Ag4MoTe4 (I-42m)

This crystal was derived from Ag4TiTe4 (I-42m; itself a constructed crystal) by replacing Ti by Mo.

Structure relaxed by r2SCAN in the program VASP. Relaxed separately: PBEsol (VASP) and the machine-learned potential PET-OMat-S.

Computing times, on virtual CPUs of a shared Intel Xeon server
Method | k-points | One run
r2SCAN (VASP) | 7×7×7 | not given
PBEsol (VASP) | 7×7×7 | not given
HSE06 (VASP) | 6×6×6 | not given
PET-OMat-S | n/a | under 1 s on 1 CPU
PBEsol+DMFT (w2dynamics) | 6×6×6 | 9.8 min on 8 CPUs
One run is the wall time to compute the 9-atom cell from scratch, at fixed geometry with those k-points, plus any analysis of its bands, orbitals and charges, which differs between methods. HSE06 (VASP) takes its exact exchange from every second k-point along each axis. DMFT's k-points and times are for primitive cells, which can have fewer atoms, and one run covers its bands and all the iterations of its loop.

r2SCAN tends to overstate a metal's moments. The density of states is a broadened average over interpolated bands, and can be 20% or more from the value at the Fermi level itself. Bulk Ag4MoTe4 was computed with parallel spins. At its relaxed geometry under PBEsol, one antiparallel start ends about 85 meV per magnetic atom higher, and no other order was tried.

Property | r2SCAN | PBEsol | PET-OMat-S
Formation energy (eV/atom) | 0.009 | 0.127 | 0.030
Spin moment per atom (μB) | 0.22 | 0.22 | n/a
Volume per atom (Å³) | 29.79 | 28.00 | 30.25
Bulk modulus (GPa) | n/a | n/a | 33
Density of states at E_F (states/eV per atom) | 0.21 | 0.42 | n/a

It has no band gap in r2SCAN, and the states at the Fermi level are mainly Mo d and Te p. Dynamical mean-field theory (PBEsol+DMFT in w2dynamics; U = 3.2 eV and J = 0.53 eV on Mo d; a static U of 2 eV on Te p) describes the paramagnet at 600 K. Such results depend on U and J, and some true Mott insulators stay metals. The paramagnet is a bad metal, in which d electrons of Mo scatter too strongly to form quasiparticles, so it has no mass enhancement. It has unscreened d moments of up to 1.7 μB.

At 0 K, PET-OMat-S finds no imaginary vibration in a supercell of 72 atoms.

data_Ag4MoTe4
_symmetry_space_group_name_H-M 'I-42m'
_symmetry_Int_Tables_number 121
_cell_length_a 6.492
_cell_length_b 6.492
_cell_length_c 12.722
_cell_angle_alpha 90
_cell_angle_beta 90
_cell_angle_gamma 90
loop_
_atom_site_label
_atom_site_fract_x
_atom_site_fract_y
_atom_site_fract_z
Mo1 0 0 0
Ag1 0 0.5 0
Ag2 0 0 0.2542
Te1 0.2613 0.2613 0.3768